Relaxed structures from a DFT study of Mo(NtBu)2(NMe2)2 adsorbed on β-Si3N4(0001) with 6.0 F and 6.0 NH per nm²

They can include metastable forms and reference structures, such as a clean host or a free molecule. Learned potentials proposed many of the starting structures, and made any amorphous part.

A slab (C12F9H57MoN64Si45), relaxed in r2SCAN+rVV10 with the first 60 atoms held:
188
Lattice="13.1581 0 0 -6.5791 11.3953 0 0 0 32" pbc="T T F"
H 10.907 0.976 5
H 6.859 1.361 5
H 1.971 1.461 5
H 4.328 4.775 5
H 0.28 5.159 5
H 8.55 5.26 5
H -2.251 8.573 5
H 6.859 8.957 5
H 1.971 9.058 5
H 4.546 1.866 5.36
H -0.657 2.727 5.36
H 9.268 3.005 5.359
H -2.033 5.664 5.36
H 5.922 6.525 5.36
H 2.689 6.803 5.359
H 4.546 9.463 5.36
H -0.657 10.323 5.36
H -3.89 10.602 5.359
N 8.772 0 6.197
Si 10.487 0.212 6.197
Si 7.731 1.379 6.197
Si 1.52 2.207 6.197
N -0.203 2.392 6.197
N 4.609 2.426 6.197
N 8.752 2.779 6.197
N 2.193 3.798 6.197
Si 3.908 4.011 6.197
Si 1.152 5.177 6.197
Si 8.099 6.006 6.197
N -1.97 6.225 6.197
N 6.376 6.191 6.197
N 2.173 6.577 6.197
N -4.386 7.597 6.197
Si -2.672 7.809 6.197
Si 7.731 8.975 6.197
Si 1.52 9.804 6.197
N -0.203 9.989 6.197
N 4.609 10.023 6.197
N -4.406 10.375 6.197
N 4.386 0 7.649
N 10.985 1.02 7.649
N 1.97 1.372 7.649
N 6.782 1.406 7.649
Si 5.059 1.591 7.649
Si -1.152 2.42 7.649
Si 9.251 3.586 7.649
N -2.193 3.799 7.649
N 4.406 4.818 7.649
N 0.203 5.205 7.649
N 8.549 5.171 7.649
Si -1.52 5.389 7.649
Si 5.427 6.218 7.649
Si 2.672 7.384 7.649
N 4.386 7.597 7.649
N -2.173 8.617 7.649
N 1.97 8.969 7.649
N 6.782 9.003 7.649
Si 5.059 9.188 7.649
Si -1.152 10.017 7.649
Si -3.908 11.183 7.649
N 8.773 0.001 9.104
Si 10.489 0.204 9.094
Si 7.739 1.386 9.093
Si 1.509 2.212 9.09
N -0.219 2.386 9.105
N 4.622 2.416 9.105
N 8.757 2.794 9.106
N 2.193 3.799 9.103
Si 3.909 4 9.092
Si 1.159 5.184 9.092
Si 8.089 6.009 9.091
N -1.957 6.213 9.106
N 6.361 6.186 9.103
N 2.175 6.593 9.104
N -4.385 7.596 9.104
Si -2.669 7.799 9.093
Si 7.739 8.982 9.091
Si 1.509 9.809 9.091
N -0.219 9.985 9.104
N 4.621 10.014 9.104
N -4.402 10.39 9.104
N 10.951 1.028 10.54
N 1.997 1.399 10.53
N 6.794 1.371 10.538
N 4.37 4.829 10.534
N 0.215 5.169 10.538
N 8.575 5.196 10.535
N -2.208 8.625 10.537
N 1.993 8.997 10.533
N 6.792 8.967 10.533
Si 5.078 1.59 10.572
Si -1.158 2.404 10.576
Si 9.246 3.6 10.574
Si -1.502 5.386 10.573
Si 5.414 6.208 10.566
Si 2.663 7.402 10.569
Si 5.076 9.187 10.57
Si -1.163 10.004 10.571
Si -3.916 11.198 10.571
N 4.385 0.001 10.676
N -2.189 3.796 10.678
N 4.384 7.6 10.669
N 4.618 2.505 11.945
N 8.688 2.745 11.95
N 6.434 6.159 11.939
N -1.965 6.296 11.949
N 2.11 6.544 11.944
N -0.142 9.952 11.946
N 4.616 10.098 11.947
N -4.48 10.342 11.946
Si 10.466 0.23 11.985
Si 7.727 1.352 11.985
Si 1.559 2.22 11.975
N -0.131 2.344 11.951
Si 3.889 4.033 11.981
Si 1.151 5.151 11.982
Si 8.119 6.021 11.973
Si -2.691 7.825 11.982
Si 7.725 8.944 11.977
Si 1.545 9.815 11.977
N 8.773 -0.001 12.135
N 2.197 3.802 12.133
N -4.384 7.596 12.129
H 4.634 1.979 12.81
H -0.591 2.611 12.815
H 9.122 3.032 12.82
H -1.935 5.77 12.815
H 5.971 6.404 12.805
H 2.551 6.831 12.81
H 4.646 9.574 12.814
H -0.604 10.201 12.812
H -4.045 10.63 12.814
F 2.107 1.396 13.226
F 6.76 8.899 13.247
F 2.043 8.981 13.24
F 10.923 1.068 13.262
F 6.767 1.323 13.258
F 4.348 4.875 13.255
F 0.196 5.128 13.258
F 8.596 5.203 13.254
F -2.235 8.666 13.258
H 0.078 0.079 14.28
H 11.118 3.403 14.457
H -2.759 4.998 14.797
H 9.009 2.133 15.014
H 0.643 2.484 15.149
H 4.058 9.178 15.055
H 2.319 11.05 15.059
H 8.193 3.709 15.187
C -2.247 4.141 15.238
H -5.198 10.88 15.324
C -6.266 11.15 15.304
H 6.309 10.26 15.527
C 8.755 2.934 15.713
H -1.296 4.471 15.657
H 2.865 8.061 15.74
H 1.121 9.931 15.738
C 3.631 8.8 15.986
C 1.915 10.641 15.986
H 1.921 1.706 16.099
C 0.855 1.971 16.099
N 0.035 0.79 16.275
C 10.034 3.506 16.329
H 8.119 2.507 16.489
H 8.066 0.066 16.563
H 4.424 8.316 16.558
C 3.021 9.955 16.791
H 0.684 2.683 16.908
H 9.103 5.371 16.933
N 10.789 2.465 16.962
N 4.08 10.881 17.086
Mo 11.578 0.954 17.384
C 9.684 4.563 17.384
H -2.564 4.986 17.814
H 1.661 8.697 17.926
C 2.456 9.423 18.114
H 9.097 4.114 18.187
H 3.242 8.941 18.696
H 2.046 10.245 18.703
N 12.056 1.07 19.289
H 5.932 10.417 19.346
H -1.54 3.095 19.58
C 5.86 11.273 20.017
C -1.225 2.225 20.152
H 0.258 0.013 20.501
H -0.266 2.454 20.638
H 5.128 11.033 20.803
H 11.198 2.046 20.951

A slab (C12F9H57MoN64Si45), relaxed in r2SCAN+rVV10 with the first 60 atoms held:
188
Lattice="13.1581 0 0 -6.5791 11.3953 0 0 0 32" pbc="T T F"
H 10.907 0.976 5
H 6.859 1.361 5
H 1.971 1.461 5
H 4.328 4.775 5
H 0.28 5.159 5
H 8.55 5.26 5
H -2.251 8.573 5
H 6.859 8.957 5
H 1.971 9.058 5
H 4.546 1.866 5.36
H -0.657 2.727 5.36
H 9.268 3.005 5.359
H -2.033 5.664 5.36
H 5.922 6.525 5.36
H 2.689 6.803 5.359
H 4.546 9.463 5.36
H -0.657 10.323 5.36
H -3.89 10.602 5.359
N 8.772 0 6.197
Si 10.487 0.212 6.197
Si 7.731 1.379 6.197
Si 1.52 2.207 6.197
N -0.203 2.392 6.197
N 4.609 2.426 6.197
N 8.752 2.779 6.197
N 2.193 3.798 6.197
Si 3.908 4.011 6.197
Si 1.152 5.177 6.197
Si 8.099 6.006 6.197
N -1.97 6.225 6.197
N 6.376 6.191 6.197
N 2.173 6.577 6.197
N -4.386 7.597 6.197
Si -2.672 7.809 6.197
Si 7.731 8.975 6.197
Si 1.52 9.804 6.197
N -0.203 9.989 6.197
N 4.609 10.023 6.197
N -4.406 10.375 6.197
N 4.386 0 7.649
N 10.985 1.02 7.649
N 1.97 1.372 7.649
N 6.782 1.406 7.649
Si 5.059 1.591 7.649
Si -1.152 2.42 7.649
Si 9.251 3.586 7.649
N -2.193 3.799 7.649
N 4.406 4.818 7.649
N 0.203 5.205 7.649
N 8.549 5.171 7.649
Si -1.52 5.389 7.649
Si 5.427 6.218 7.649
Si 2.672 7.384 7.649
N 4.386 7.597 7.649
N -2.173 8.617 7.649
N 1.97 8.969 7.649
N 6.782 9.003 7.649
Si 5.059 9.188 7.649
Si -1.152 10.017 7.649
Si -3.908 11.183 7.649
N 8.771 -0.001 9.104
Si 10.488 0.202 9.092
Si 7.738 1.385 9.092
Si 1.51 2.21 9.094
N -0.218 2.387 9.104
N 4.62 2.415 9.104
N 8.755 2.793 9.103
N 2.193 3.798 9.104
Si 3.909 4 9.092
Si 1.16 5.184 9.091
Si 8.089 6.01 9.092
N -1.958 6.215 9.103
N 6.361 6.185 9.104
N 2.177 6.592 9.105
N -4.386 7.597 9.103
Si -2.669 7.799 9.092
Si 7.739 8.982 9.09
Si 1.509 9.807 9.093
N -0.219 9.984 9.105
N 4.62 10.013 9.104
N -4.403 10.392 9.105
N 10.948 1.03 10.534
N 1.992 1.398 10.54
N 6.791 1.371 10.535
N 4.37 4.827 10.536
N 0.214 5.171 10.533
N 8.575 5.196 10.535
N -2.208 8.625 10.537
N 1.993 8.994 10.538
N 6.793 8.967 10.531
Si 5.074 1.588 10.571
Si -1.162 2.406 10.571
Si 9.245 3.601 10.569
Si -1.503 5.386 10.569
Si 5.417 6.204 10.571
Si 2.665 7.4 10.572
Si 5.077 9.187 10.571
Si -1.163 10.004 10.572
Si -3.919 11.197 10.576
N 4.383 -0.001 10.677
N -2.193 3.798 10.671
N 4.387 7.598 10.676
N -0.144 2.353 11.947
N 4.608 2.5 11.943
N 8.688 2.744 11.943
N 6.44 6.148 11.944
N -1.968 6.296 11.943
N 2.107 6.541 11.947
N -0.142 9.953 11.948
N 4.618 10.102 11.946
Si 10.465 0.233 11.98
Si 7.729 1.35 11.977
Si 1.543 2.217 11.986
Si 3.884 4.029 11.98
Si 1.145 5.149 11.978
Si 8.127 6.013 11.981
Si -2.692 7.825 11.981
Si 7.725 8.94 11.974
Si 1.545 9.815 11.983
N -4.48 10.34 11.952
N 8.773 -0.001 12.132
N 2.191 3.799 12.134
N -4.384 7.594 12.133
H 4.611 1.968 12.806
H -0.611 2.591 12.814
H 9.134 3.022 12.808
H -1.946 5.769 12.808
H 5.977 6.401 12.808
H 2.554 6.816 12.813
H 4.657 9.585 12.815
H -0.606 10.22 12.809
H -4.021 10.611 12.816
F 10.916 1.086 13.25
F 0.171 5.128 13.239
F 6.743 8.883 13.229
F 6.774 1.327 13.252
F 2.04 1.404 13.262
F 4.347 4.872 13.251
F 8.627 5.195 13.255
F -2.232 8.661 13.258
F 2.045 8.997 13.258
H 4.294 0.211 14.047
H -6.398 11.094 14.571
H 5.012 2.52 14.92
H 2.336 4.318 14.946
H 0.249 2.862 15.12
C -2.193 11.252 15.091
H -2.909 10.447 15.243
H 5.257 10.421 15.229
H -1.179 10.837 15.197
H -5.157 8.994 15.508
C 6.125 11.046 15.457
H 1.458 5.729 15.573
H 12.352 0.658 15.681
H -0.654 4.288 15.683
C 5.106 2.012 15.893
C 2.036 4.844 15.853
N 4.16 0.924 16.032
H 6.139 1.649 15.973
C -0.046 3.439 16
H 6.465 8.403 16.154
H 2.938 5.162 16.38
C 7.333 9.031 16.369
H -0.643 2.793 16.646
C 6.896 10.475 16.65
H 4.946 2.762 16.669
C 1.204 3.914 16.745
N -5.078 11.255 16.894
N 2.02 2.786 17.102
H 7.858 8.622 17.233
Mo 2.633 1.148 17.263
H 0.177 5.511 17.793
H 5.116 9.914 17.759
C 6.017 10.515 17.906
C 0.799 4.646 18.031
H 12.301 0.147 18.125
H 1.685 4.992 18.566
H 0.238 3.978 18.686
H 6.564 10.122 18.765
H -3.262 10.27 18.965
N 3.204 0.964 19.135
H 3.127 2.989 19.654
C -3.148 11.052 19.716
C 3.328 2.024 20.113
H -2.134 10.979 20.134
H 4.339 2.046 20.543
H -3.858 10.853 20.532
H 2.623 1.878 20.945

A slab (C12F9H57MoN64Si45), relaxed in r2SCAN+rVV10 with the first 60 atoms held:
188
Lattice="13.1581 0 0 -6.5791 11.3953 0 0 0 32" pbc="T T F"
H 10.907 0.976 5
H 6.859 1.361 5
H 1.971 1.461 5
H 4.328 4.775 5
H 0.28 5.159 5
H 8.55 5.26 5
H -2.251 8.573 5
H 6.859 8.957 5
H 1.971 9.058 5
H 4.546 1.866 5.36
H -0.657 2.727 5.36
H 9.268 3.005 5.359
H -2.033 5.664 5.36
H 5.922 6.525 5.36
H 2.689 6.803 5.359
H 4.546 9.463 5.36
H -0.657 10.323 5.36
H -3.89 10.602 5.359
N 8.772 0 6.197
Si 10.487 0.212 6.197
Si 7.731 1.379 6.197
Si 1.52 2.207 6.197
N -0.203 2.392 6.197
N 4.609 2.426 6.197
N 8.752 2.779 6.197
N 2.193 3.798 6.197
Si 3.908 4.011 6.197
Si 1.152 5.177 6.197
Si 8.099 6.006 6.197
N -1.97 6.225 6.197
N 6.376 6.191 6.197
N 2.173 6.577 6.197
N -4.386 7.597 6.197
Si -2.672 7.809 6.197
Si 7.731 8.975 6.197
Si 1.52 9.804 6.197
N -0.203 9.989 6.197
N 4.609 10.023 6.197
N -4.406 10.375 6.197
N 4.386 0 7.649
N 10.985 1.02 7.649
N 1.97 1.372 7.649
N 6.782 1.406 7.649
Si 5.059 1.591 7.649
Si -1.152 2.42 7.649
Si 9.251 3.586 7.649
N -2.193 3.799 7.649
N 4.406 4.818 7.649
N 0.203 5.205 7.649
N 8.549 5.171 7.649
Si -1.52 5.389 7.649
Si 5.427 6.218 7.649
Si 2.672 7.384 7.649
N 4.386 7.597 7.649
N -2.173 8.617 7.649
N 1.97 8.969 7.649
N 6.782 9.003 7.649
Si 5.059 9.188 7.649
Si -1.152 10.017 7.649
Si -3.908 11.183 7.649
N 8.771 0 9.103
Si 10.488 0.202 9.089
Si 7.739 1.386 9.093
Si 1.51 2.211 9.093
N -0.218 2.387 9.105
N 4.62 2.415 9.104
N 8.755 2.795 9.104
N 2.192 3.798 9.104
Si 3.909 4 9.09
Si 1.159 5.184 9.093
Si 8.089 6.01 9.092
N -1.958 6.213 9.105
N 6.362 6.187 9.102
N 2.175 6.592 9.104
N -4.386 7.597 9.105
Si -2.669 7.798 9.094
Si 7.739 8.983 9.092
Si 1.509 9.808 9.092
N -0.22 9.984 9.105
N 4.62 10.013 9.104
N -4.403 10.392 9.105
N 10.949 1.028 10.53
N 1.996 1.401 10.538
N 6.792 1.376 10.537
N 4.371 4.829 10.529
N 0.214 5.169 10.537
N 8.573 5.196 10.536
N -2.208 8.623 10.539
N 1.992 8.995 10.537
N 6.792 8.97 10.536
Si 5.075 1.589 10.57
Si -1.16 2.404 10.574
Si 9.245 3.6 10.572
Si -1.503 5.386 10.573
Si 5.416 6.208 10.566
Si 2.663 7.401 10.57
Si 5.076 9.187 10.57
Si -1.164 10.002 10.572
Si -3.916 11.2 10.573
N 4.385 0 10.676
N -2.192 3.796 10.677
N 4.384 7.599 10.671
N -0.137 2.348 11.95
N 4.611 2.502 11.944
N 8.691 2.742 11.947
N 6.438 6.161 11.938
N -1.972 6.293 11.949
N 2.106 6.545 11.945
N -0.145 9.946 11.948
N 4.611 10.099 11.944
N -4.476 10.342 11.948
Si 10.456 0.229 11.97
Si 7.725 1.353 11.982
Si 1.55 2.221 11.985
Si 3.889 4.033 11.973
Si 1.147 5.15 11.983
Si 8.123 6.019 11.977
Si -2.692 7.825 11.985
Si 7.726 8.946 11.98
Si 1.541 9.813 11.982
N 2.197 3.803 12.138
N -4.385 7.598 12.133
N 2.186 11.393 12.13
H 4.621 1.976 12.808
H -0.6 2.591 12.818
H 9.182 2.986 12.8
H -1.977 5.76 12.811
H 5.973 6.403 12.803
H 2.539 6.836 12.813
H 4.631 9.578 12.812
H -0.611 10.188 12.814
H -4.027 10.616 12.815
F 10.902 1.091 13.23
F 4.37 4.891 13.229
F 6.764 1.327 13.255
F 2.064 1.401 13.252
F 0.183 5.125 13.251
F 8.605 5.205 13.258
F -2.236 8.668 13.259
F 6.763 8.911 13.252
F 2.044 8.995 13.255
H -1.844 3.663 14.269
H -0.213 0.402 14.586
H 2.555 5.303 14.811
H 9.638 3.686 14.865
H 3.697 3.138 14.952
C 10.673 3.462 15.132
H -1.297 5.97 15.116
H 5.774 10.256 15.227
H -4.416 11.244 15.231
H 10.757 2.406 15.383
H -3.022 6.108 15.531
C 6.003 11.294 15.482
H 11.667 0.392 15.811
H -4.983 9.658 15.799
C 2.292 5.233 15.875
C -2.038 5.806 15.901
C 3.469 3.137 16.027
H 1.329 5.718 16.028
C -4.8 10.695 16.093
N 2.236 3.848 16.292
C -2.051 4.328 16.316
H 3.393 2.103 16.362
H 3.058 5.788 16.437
H 4.32 3.609 16.54
C -6.099 11.349 16.585
N -0.729 3.958 16.741
H -1.777 6.44 16.75
N 0.763 1.321 16.931
H -4.042 10.709 16.878
Mo 0.702 3.053 17.227
H 9.128 4.424 17.206
C 10.139 4.118 17.487
H 6.339 9.578 17.61
H 10.122 3.065 17.775
C 6.548 10.626 17.837
H 5.632 11.098 18.196
H -2.703 4.706 18.35
H -5.866 10.667 18.634
N 0.843 3.274 19.177
H -0.197 5.092 19.23
H 1.867 1.474 19.494
C 0.319 4.411 19.904
C 1.508 2.334 20.055
H 1.123 4.967 20.406
H 2.366 2.802 20.559
H -0.388 4.084 20.681
H 0.822 1.98 20.838

A slab (C12F9H57MoN64Si45), relaxed in r2SCAN+rVV10 with the first 60 atoms held:
188
Lattice="13.1581 0 0 -6.5791 11.3953 0 0 0 32" pbc="T T F"
H 10.907 0.976 5
H 6.859 1.361 5
H 1.971 1.461 5
H 4.328 4.775 5
H 0.28 5.159 5
H 8.55 5.26 5
H -2.251 8.573 5
H 6.859 8.957 5
H 1.971 9.058 5
H 4.546 1.866 5.36
H -0.657 2.727 5.36
H 9.268 3.005 5.359
H -2.033 5.664 5.36
H 5.922 6.525 5.36
H 2.689 6.803 5.359
H 4.546 9.463 5.36
H -0.657 10.323 5.36
H -3.89 10.602 5.359
N 8.772 0 6.197
Si 10.487 0.212 6.197
Si 7.731 1.379 6.197
Si 1.52 2.207 6.197
N -0.203 2.392 6.197
N 4.609 2.426 6.197
N 8.752 2.779 6.197
N 2.193 3.798 6.197
Si 3.908 4.011 6.197
Si 1.152 5.177 6.197
Si 8.099 6.006 6.197
N -1.97 6.225 6.197
N 6.376 6.191 6.197
N 2.173 6.577 6.197
N -4.386 7.597 6.197
Si -2.672 7.809 6.197
Si 7.731 8.975 6.197
Si 1.52 9.804 6.197
N -0.203 9.989 6.197
N 4.609 10.023 6.197
N -4.406 10.375 6.197
N 4.386 0 7.649
N 10.985 1.02 7.649
N 1.97 1.372 7.649
N 6.782 1.406 7.649
Si 5.059 1.591 7.649
Si -1.152 2.42 7.649
Si 9.251 3.586 7.649
N -2.193 3.799 7.649
N 4.406 4.818 7.649
N 0.203 5.205 7.649
N 8.549 5.171 7.649
Si -1.52 5.389 7.649
Si 5.427 6.218 7.649
Si 2.672 7.384 7.649
N 4.386 7.597 7.649
N -2.173 8.617 7.649
N 1.97 8.969 7.649
N 6.782 9.003 7.649
Si 5.059 9.188 7.649
Si -1.152 10.017 7.649
Si -3.908 11.183 7.649
N 8.771 0 9.104
Si 10.488 0.203 9.092
Si 7.738 1.385 9.092
Si 1.51 2.21 9.094
N -0.218 2.386 9.104
N 4.62 2.415 9.104
N 8.755 2.793 9.103
N 2.193 3.797 9.104
Si 3.909 4 9.092
Si 1.161 5.184 9.091
Si 8.089 6.01 9.092
N -1.958 6.215 9.104
N 6.361 6.184 9.104
N 2.177 6.592 9.105
N -4.385 7.597 9.103
Si -2.669 7.799 9.092
Si 7.74 8.982 9.089
Si 1.509 9.807 9.093
N -0.219 9.984 9.105
N 4.62 10.013 9.104
N -4.403 10.392 9.106
N 10.949 1.03 10.536
N 1.992 1.397 10.54
N 6.792 1.371 10.535
N 4.37 4.827 10.535
N 0.214 5.17 10.533
N 8.575 5.196 10.535
N -2.208 8.625 10.537
N 1.993 8.994 10.538
N 6.792 8.966 10.529
Si 5.075 1.588 10.571
Si -1.161 2.406 10.571
Si 9.246 3.601 10.569
Si -1.502 5.387 10.569
Si 5.418 6.204 10.57
Si 2.665 7.4 10.572
Si 5.077 9.186 10.57
Si -1.163 10.004 10.573
Si -3.918 11.197 10.576
N 4.383 -0.001 10.678
N -2.192 3.798 10.671
N 4.387 7.597 10.675
N -0.143 2.353 11.948
N 4.609 2.5 11.943
N 8.69 2.744 11.942
N 6.44 6.146 11.944
N -1.967 6.297 11.944
N 2.108 6.541 11.947
N -0.142 9.953 11.949
N 4.617 10.101 11.945
Si 10.466 0.232 11.982
Si 7.73 1.35 11.977
Si 1.544 2.217 11.986
Si 3.884 4.029 11.98
Si 1.146 5.149 11.978
Si 8.127 6.013 11.981
Si -2.692 7.825 11.981
Si 7.724 8.938 11.972
Si 1.545 9.815 11.983
N -4.481 10.339 11.953
N 8.774 -0.001 12.132
N 2.191 3.799 12.135
N -4.384 7.594 12.133
H 4.617 1.97 12.807
H -0.609 2.595 12.815
H 9.132 3.024 12.809
H -1.943 5.771 12.809
H 5.977 6.4 12.808
H 2.553 6.817 12.814
H 4.658 9.583 12.814
H -0.605 10.224 12.809
H -4.022 10.608 12.816
F 0.171 5.129 13.239
F 6.736 8.877 13.222
F 10.92 1.079 13.254
F 6.776 1.329 13.252
F 2.044 1.403 13.262
F 4.348 4.872 13.252
F 8.627 5.195 13.255
F -2.234 8.663 13.258
F 2.046 8.996 13.257
H 4.329 0.23 14.043
H -6.351 11.106 14.58
H 5.031 2.568 14.902
H 2.358 4.321 14.954
H 0.315 2.79 15.094
C -2.109 11.285 15.085
H 5.374 10.302 15.248
H -1.078 10.907 15.159
H -2.791 10.456 15.266
H -4.928 9.059 15.352
C 6.209 10.968 15.482
H -0.636 4.195 15.633
H 1.43 5.702 15.575
H 12.384 0.541 15.777
H 6.199 1.724 15.93
C 5.156 2.063 15.872
C 2.028 4.832 15.859
N 4.24 0.953 16.031
C -0.012 3.363 15.966
H 6.769 8.314 16.012
C 7.592 8.996 16.235
H 2.913 5.172 16.402
H -0.605 2.704 16.602
C 7.058 10.384 16.614
H 4.995 2.808 16.651
C 1.21 3.874 16.734
N -4.967 11.23 16.871
N 2.053 2.77 17.101
H 8.18 8.584 17.057
Mo 2.707 1.147 17.258
H 5.362 9.63 17.74
H 0.118 5.436 17.77
C 6.223 10.285 17.896
C 0.761 4.587 18.015
H 5.863 11.274 18.187
H 1.626 4.956 18.567
H 0.207 3.9 18.656
H 6.826 9.884 18.712
H -2.978 10.306 18.874
N 3.289 0.972 19.128
H 3.021 2.959 19.721
C -2.965 11.061 19.662
H -1.964 11.061 20.114
C 3.287 1.996 20.15
H -3.683 10.757 20.439
H 4.277 2.083 20.619
H 2.568 1.758 20.948

The free adsorbate (C12H30MoN4), relaxed in r2SCAN+rVV10:
47
C12H30MoN4
Mo 0.661 -0.032 0.283
C -2.453 -1.774 -1.077
C -1.308 -2.439 -0.31
C -0.708 -3.574 -1.149
C -1.823 -2.992 1.025
N -0.264 -1.491 -0.035
H -2.086 -1.359 -2.017
H -2.879 -0.962 -0.487
H -3.24 -2.498 -1.297
H 0.116 -4.047 -0.613
H -1.465 -4.33 -1.364
H -0.327 -3.184 -2.095
H -2.224 -2.182 1.636
H -1.011 -3.469 1.575
H -2.612 -3.729 0.856
C -1.054 3.642 0.404
C -0.937 2.538 -0.655
C -2.325 1.99 -0.992
C -0.271 3.095 -1.919
N -0.098 1.5 -0.121
H -1.513 3.248 1.312
H -0.067 4.033 0.655
H -1.67 4.463 0.03
H -2.247 1.199 -1.738
H -2.793 1.574 -0.099
H -2.965 2.782 -1.387
H 0.719 3.489 -1.684
H -0.874 3.898 -2.348
H -0.159 2.305 -2.663
C 0.984 1.207 3.064
N 1.044 0.039 2.212
C 1.354 -1.163 2.956
H 1.949 1.383 3.559
H 0.727 2.09 2.483
H 0.231 1.077 3.856
H 2.335 -1.081 3.446
H 1.377 -2.03 2.297
H 0.606 -1.347 3.742
C 2.801 -1.374 -1.449
N 2.315 -0.193 -0.769
C 3.161 0.958 -1.006
H 2.136 -2.216 -1.271
H 3.807 -1.645 -1.098
H 2.87 -1.204 -2.533
H 2.768 1.839 -0.498
H 3.231 1.185 -2.08
H 4.181 0.78 -0.638
